Relaxed structures: I4/mmm Cs2HgO2(001) on Fd-3m Ge(100)

4 cells of Cs2HgO2(001) on 5 of Ge(100), with [100] along [01-3]; the film is strained by +2.6% and +2.6% in the plane and −1.6% along its normal. The learned potential PET-MAD placed the film on the substrate, for up to three pairs of terminations. DFT then relaxed up to 6 Å on each side of the interface, with the rest of the substrate held and the rest of the film rigid, and the same atoms of each slab alone.

The interface (24 Cs, 80 Ge, 10 H, 12 Hg and 24 O atoms), relaxed in r2SCAN+rVV10:
150
Lattice="4.0008 8.0016 0 -8.0016 4.0008 0 0 0 57.6" pbc="T T F"
H -2.807 2.016 6.542
H -1.188 2.007 6.547
H -6.807 6.016 6.542
H -5.189 6.008 6.547
H -2.807 6.016 6.542
H -1.188 6.008 6.547
H 1.194 6.016 6.542
H 2.812 6.008 6.547
H -2.807 10.017 6.542
H -1.188 10.009 6.547
Ge -3.996 2.009 7.486
Ge 0.005 2.009 7.486
Ge -3.996 6.01 7.486
Ge 0.005 6.01 7.486
Ge -3.996 10.011 7.486
Ge 0.003 0.008 8.864
Ge -3.997 4.009 8.864
Ge 0.003 4.009 8.864
Ge -3.997 8.01 8.864
Ge 0.003 8.01 8.864
Ge -5.998 4.005 10.273
Ge -1.997 4.005 10.273
Ge 2.004 4.005 10.273
Ge -1.997 8.006 10.273
Ge 2.004 8.006 10.273
Ge -1.999 2.005 11.694
Ge -6 6.005 11.694
Ge -1.999 6.005 11.694
Ge 2.001 6.005 11.694
Ge -2 10.006 11.694
Ge -4.001 2 13.111
Ge 0 2 13.111
Ge -4.001 6.001 13.111
Ge 0 6.001 13.111
Ge -4.001 10.002 13.111
Ge 0 0 14.525
Ge -4.001 4.001 14.525
Ge 0 4.001 14.525
Ge -4.001 8.002 14.525
Ge 0 8.002 14.525
Ge -6.001 4.001 15.94
Ge -2 4.001 15.94
Ge 2 4.001 15.94
Ge -2 8.002 15.94
Ge 2 8.002 15.94
Ge -2 2 17.354
Ge -6.001 6.001 17.354
Ge -2 6.001 17.354
Ge 2 6.001 17.354
Ge -2 10.002 17.354
Ge -4.001 2 18.768
Ge 0 2 18.768
Ge -4.001 6.001 18.768
Ge 0 6.001 18.768
Ge -4.001 10.002 18.768
Ge 0 0 20.183
Ge -4.001 4.001 20.183
Ge 0 4.001 20.183
Ge -4.001 8.002 20.183
Ge 0 8.002 20.183
Ge -6.001 4.001 21.598
Ge -2 4.001 21.598
Ge 2 4.001 21.598
Ge -2 8.002 21.598
Ge 2 8.002 21.598
Ge -2 2 23.012
Ge -6.001 6.001 23.012
Ge -2 6.001 23.012
Ge 2 6.001 23.012
Ge -2 10.002 23.012
Ge 0.002 5.931 24.419
Ge -3.988 6.053 24.414
Ge -0.009 9.927 24.418
Ge -4.01 10.079 24.426
Ge -0.004 2.013 24.474
Ge -4 3.987 25.735
Ge -0.063 7.898 25.837
Ge -3.93 8.095 25.824
Ge -0.019 3.987 25.943
Ge 0.003 0.033 25.95
Ge -5.918 3.892 27.306
Ge -2.092 4.135 27.328
Ge 2.032 4.138 27.325
Ge 1.912 7.902 27.334
Ge -2 8.017 27.347
Ge -4.962 6.032 28.067
Ge -3.022 2.015 28.177
Ge 2.858 6.035 28.659
Ge -2.581 6.067 28.874
Ge -1.468 9.981 28.87
Cs -1.494 3.055 31.706
Cs 0.39 7.078 31.686
Cs -5.588 4.81 31.768
Cs -3.583 8.864 31.923
O 1.417 3.929 32.288
O 3.449 7.974 32.303
O -0.465 9.955 32.345
O -2.507 5.939 32.361
Hg 1.416 3.951 34.244
Hg -2.549 5.934 34.312
Hg 3.417 7.968 34.256
Hg -0.519 9.957 34.297
O 1.419 3.96 36.213
O 3.405 7.957 36.226
O -2.591 5.944 36.278
O -0.582 9.957 36.263
Cs -1.574 2.953 36.575
Cs -5.575 4.953 36.575
Cs 0.426 6.954 36.575
Cs -3.575 8.954 36.575
Cs 1.425 3.953 39.073
Cs -2.576 5.953 39.073
Cs 3.425 7.953 39.073
Cs -0.576 9.954 39.073
O -1.573 2.951 39.429
O -5.574 4.952 39.429
O 0.427 6.952 39.429
O -3.574 8.952 39.429
Hg -1.575 2.951 41.411
Hg -5.576 4.952 41.411
Hg 0.426 6.952 41.411
Hg -3.575 8.953 41.411
O -1.575 2.951 43.394
O -5.575 4.951 43.394
O 0.426 6.952 43.394
O -3.575 8.952 43.394
Cs 1.426 3.953 43.75
Cs -2.574 5.954 43.75
Cs 3.427 7.954 43.75
Cs -0.574 9.954 43.75
Cs -1.576 2.952 46.248
Cs -5.577 4.953 46.248
Cs 0.424 6.953 46.248
Cs -3.577 8.954 46.248
O 1.427 3.951 46.604
O -2.573 5.952 46.604
O 3.428 7.952 46.604
O -0.573 9.953 46.604
Hg 1.428 3.957 48.57
Hg -2.573 5.957 48.57
Hg 3.428 7.958 48.57
Hg -0.573 9.958 48.57
O 1.432 3.962 50.534
O -2.569 5.962 50.534
O 3.432 7.963 50.534
O -0.569 9.963 50.534
Cs -1.574 2.958 51.009
Cs -5.575 4.958 51.009
Cs 0.426 6.959 51.009
Cs -3.575 8.959 51.009

The strained slab of I4/mmm Cs2HgO2(001) alone (24 Cs, 12 Hg and 24 O atoms), relaxed in r2SCAN+rVV10:
60
Lattice="4.0008 8.0016 0 -8.0016 4.0008 0 0 0 33.6" pbc="T T F"
Cs -1.572 2.966 7.281
Cs -5.574 4.962 7.282
Cs 0.426 6.969 7.282
Cs -3.577 8.964 7.28
O 1.443 3.985 7.686
O -2.56 5.978 7.684
O 3.442 7.984 7.685
O -0.561 9.983 7.685
Hg 1.43 3.968 9.65
Hg -2.57 5.966 9.649
Hg 3.431 7.968 9.649
Hg -0.571 9.968 9.65
O 1.419 3.954 11.616
O -2.58 5.955 11.615
O 3.422 7.954 11.615
O -0.58 9.956 11.615
Cs -1.574 2.955 11.974
Cs -5.575 4.955 11.974
Cs 0.426 6.956 11.974
Cs -3.575 8.956 11.974
Cs 1.424 3.954 14.473
Cs -2.576 5.955 14.473
Cs 3.425 7.955 14.473
Cs -0.576 9.956 14.473
O -1.573 2.953 14.829
O -5.574 4.954 14.829
O 0.427 6.954 14.829
O -3.574 8.954 14.829
Hg -1.575 2.954 16.811
Hg -5.576 4.954 16.811
Hg 0.425 6.954 16.811
Hg -3.575 8.955 16.811
O -1.575 2.953 18.793
O -5.575 4.953 18.793
O 0.426 6.954 18.793
O -3.575 8.954 18.793
Cs 1.426 3.955 19.149
Cs -2.575 5.956 19.149
Cs 3.427 7.956 19.149
Cs -0.574 9.956 19.149
Cs -1.576 2.954 21.648
Cs -5.577 4.955 21.648
Cs 0.424 6.955 21.648
Cs -3.577 8.956 21.648
O 1.427 3.953 22.004
O -2.574 5.954 22.004
O 3.428 7.954 22.004
O -0.573 9.955 22.004
Hg 1.428 3.959 23.97
Hg -2.573 5.96 23.97
Hg 3.428 7.96 23.97
Hg -0.573 9.96 23.97
O 1.432 3.964 25.934
O -2.569 5.964 25.934
O 3.432 7.965 25.934
O -0.569 9.965 25.934
Cs -1.574 2.96 26.409
Cs -5.575 4.96 26.409
Cs 0.426 6.961 26.409
Cs -3.575 8.961 26.409
